Relaxed point defects in Ti3Zr2Si4 (P41212)

Each is one defect in a periodic cell, named by the atoms that it adds and removes. Nearby atoms may have rearranged, and its site needn't be the most stable one. Unless it was free, the lattice is the bulk crystal's, which may come from another functional.

One Zr vacancy (Si32Ti24Zr15), relaxed in r2SCAN:
71
Lattice="6.8275 6.8275 0 -6.8275 6.8275 0 0 0 12.5239" pbc="T T T"
Ti 1.164 1.18 0.024
Zr -3.407 5.76 0.412
Zr 3.411 5.768 0.404
Si 1.376 3.713 0.837
Si 1.409 10.565 0.79
Si -1.406 7.754 0.897
Si 5.47 7.826 0.996
Ti 0.026 5.806 1.536
Ti 0.021 12.603 1.527
Ti -3.435 9.199 1.581
Ti 3.352 9.206 1.574
Si -1.995 4.317 2.21
Si -2.011 11.169 2.218
Si -4.821 7.144 2.319
Si 2.009 7.138 2.336
Zr 0.006 9.173 2.719
Ti -4.583 4.582 3.127
Ti 2.245 4.576 3.122
Zr -2.339 6.819 3.533
Zr 4.496 6.835 3.571
Si -0.315 4.781 3.885
Si -0.32 11.652 3.916
Si -4.343 8.822 4.025
Si 2.49 8.826 4.038
Ti -2.352 3.415 4.661
Ti -5.811 6.827 4.7
Ti 1.034 6.779 4.707
Ti -2.375 10.266 4.667
Si -3.726 5.412 5.448
Si -0.912 8.236 5.351
Si -0.954 1.378 5.46
Si 3.097 5.409 5.465
Zr 1.057 3.409 5.847
Zr 1.072 10.26 5.85
Ti -1.172 5.654 6.248
Ti -1.17 12.474 6.27
Zr -3.396 7.884 6.666
Zr 3.402 7.885 6.691
Si -1.422 3.092 7.081
Si -1.413 9.917 7.055
Si -5.42 5.915 7.163
Si 1.401 5.894 7.161
Ti -0.035 1.039 7.841
Ti -3.383 4.463 7.839
Ti 3.443 4.452 7.848
Ti -0.023 7.869 7.798
Si 2.008 2.49 8.487
Si 2.006 9.327 8.492
Si -1.99 6.509 8.591
Si 4.824 6.511 8.615
Zr -0.005 4.476 8.988
Zr -0.011 11.31 8.983
Ti -2.245 2.246 9.411
Ti -2.244 9.072 9.392
Zr -4.47 6.831 9.789
Zr 2.342 6.839 9.804
Si 0.318 1.998 10.204
Si 0.314 8.83 10.187
Si -2.49 4.822 10.297
Si 4.331 4.827 10.307
Ti 2.37 3.385 10.943
Ti 2.376 10.204 10.939
Ti -1.035 6.856 10.976
Ti 5.789 6.857 11.013
Si 0.933 5.417 11.623
Si 0.935 12.25 11.612
Si -3.1 8.24 11.722
Si 3.745 8.233 11.746
Zr -1.067 3.412 12.12
Zr -1.066 10.242 12.111
Ti 1.174 7.998 12.52

One Ti vacancy (Si32Ti23Zr16), relaxed in r2SCAN:
71
Lattice="6.8275 6.8275 0 -6.8275 6.8275 0 0 0 12.5239" pbc="T T T"
Ti 1.167 1.166 0
Ti 1.15 7.989 0.004
Zr -3.454 5.768 0.408
Zr 3.413 5.762 0.425
Si 1.373 3.748 0.823
Si 1.424 10.552 0.787
Si -1.356 7.65 0.891
Si 5.411 7.732 0.912
Ti 0.029 12.604 1.538
Ti -3.44 9.188 1.579
Ti 3.4 9.211 1.606
Si -1.974 4.389 2.199
Si -1.999 11.145 2.226
Si -4.838 7.143 2.338
Si 1.898 7.087 2.342
Zr 0.007 2.328 2.724
Zr 0.01 9.191 2.714
Ti 2.263 4.586 3.139
Ti 2.246 11.406 3.128
Zr -2.369 6.814 3.547
Zr 4.471 6.817 3.53
Si -0.266 4.865 3.883
Si -0.315 11.662 3.929
Si -4.32 8.826 4.037
Si 2.504 8.83 4.022
Ti -2.336 3.466 4.631
Ti -5.783 6.801 4.725
Ti -2.365 10.275 4.683
Ti 1.069 6.816 4.769
Si -0.925 1.411 5.344
Si -0.91 8.248 5.338
Si -3.72 5.411 5.465
Si 3.106 5.412 5.473
Zr 1.065 3.426 5.841
Zr 1.078 10.252 5.854
Ti -1.16 5.661 6.246
Ti 5.665 5.665 6.262
Zr -3.403 7.898 6.663
Zr 3.427 7.895 6.666
Si -1.421 3.106 7.044
Si -1.406 9.926 7.057
Si -5.419 5.909 7.17
Si 1.417 5.898 7.184
Ti -0.028 1.051 7.795
Ti -0.023 7.867 7.798
Ti -3.391 4.46 7.856
Ti 3.451 4.453 7.852
Si 2.007 2.496 8.489
Si 2.007 9.315 8.482
Si -2.001 6.511 8.582
Si 4.828 6.515 8.602
Zr -0.012 4.475 8.971
Zr -0.01 11.31 8.989
Ti -2.246 2.25 9.393
Ti -2.246 9.073 9.394
Zr -4.478 6.843 9.804
Zr 2.347 6.829 9.822
Si 0.312 1.998 10.185
Si 0.319 8.832 10.187
Si -2.496 4.83 10.307
Si 4.33 4.814 10.305
Ti -1.042 6.869 10.946
Ti 2.371 10.219 10.918
Ti 2.35 3.399 10.96
Ti 5.773 6.857 10.984
Si 0.888 5.43 11.633
Si 0.909 12.243 11.609
Si -3.086 8.245 11.74
Si 3.727 8.255 11.737
Zr -1.069 3.378 12.093
Zr -1.069 10.225 12.122

One Si vacancy (Si31Ti24Zr16), relaxed in r2SCAN:
71
Lattice="6.8275 6.8275 0 -6.8275 6.8275 0 0 0 12.5239" pbc="T T T"
Ti 1.181 8.072 0.019
Zr -3.396 5.768 0.395
Zr 3.384 5.751 0.412
Si 1.413 3.712 0.793
Si 1.429 10.576 0.801
Si -1.367 7.745 0.894
Si 5.412 7.731 0.909
Ti 0.062 5.755 1.478
Ti -3.43 9.184 1.591
Ti 3.394 9.207 1.596
Ti 0.038 12.614 1.551
Si -1.987 4.335 2.21
Si -2.005 11.162 2.214
Si -4.818 7.139 2.33
Si 1.993 7.146 2.324
Zr 0.01 2.328 2.725
Zr 0.015 9.186 2.725
Ti -4.574 4.588 3.135
Ti 2.249 4.583 3.124
Zr -2.338 6.816 3.534
Zr 4.475 6.815 3.534
Si -0.307 4.83 3.901
Si -0.314 11.657 3.932
Si -4.325 8.828 4.04
Si 2.494 8.837 4.038
Ti -2.367 3.448 4.656
Ti -5.78 6.797 4.719
Ti 1.048 6.799 4.711
Ti -2.361 10.27 4.673
Si -0.926 1.401 5.35
Si -0.917 8.23 5.359
Si -3.727 5.414 5.469
Si 3.1 5.41 5.463
Zr 1.056 3.421 5.839
Zr 1.064 10.252 5.859
Ti -1.169 5.656 6.253
Ti 5.657 5.658 6.269
Zr -3.406 7.893 6.676
Zr 3.414 7.889 6.674
Si -1.438 3.087 7.037
Si -1.419 9.928 7.062
Si -5.426 5.905 7.176
Si 1.41 5.909 7.152
Ti -0.04 1.041 7.802
Ti -0.031 7.861 7.819
Ti -3.39 4.461 7.856
Ti 3.431 4.458 7.863
Si 2 2.494 8.492
Si 2.002 9.318 8.492
Si -1.996 6.515 8.607
Si 4.808 6.513 8.608
Zr -0.038 4.457 8.888
Zr -0.024 11.312 8.996
Ti -2.243 9.081 9.399
Ti 4.564 9.063 9.389
Zr -4.474 6.842 9.811
Zr 2.327 6.84 9.805
Si 0.291 2.021 10.183
Si 0.324 8.831 10.204
Si -2.449 4.811 10.306
Si 4.289 4.831 10.326
Ti 2.382 10.232 10.934
Ti 2.314 3.408 10.957
Ti -0.971 6.829 10.987
Ti 5.781 6.861 10.985
Si 0.922 12.257 11.617
Si 3.711 8.23 11.738
Si -3.078 8.254 11.718
Zr -1.087 3.359 12.136
Zr -1.061 10.246 12.123
Ti -5.656 7.99 12.517
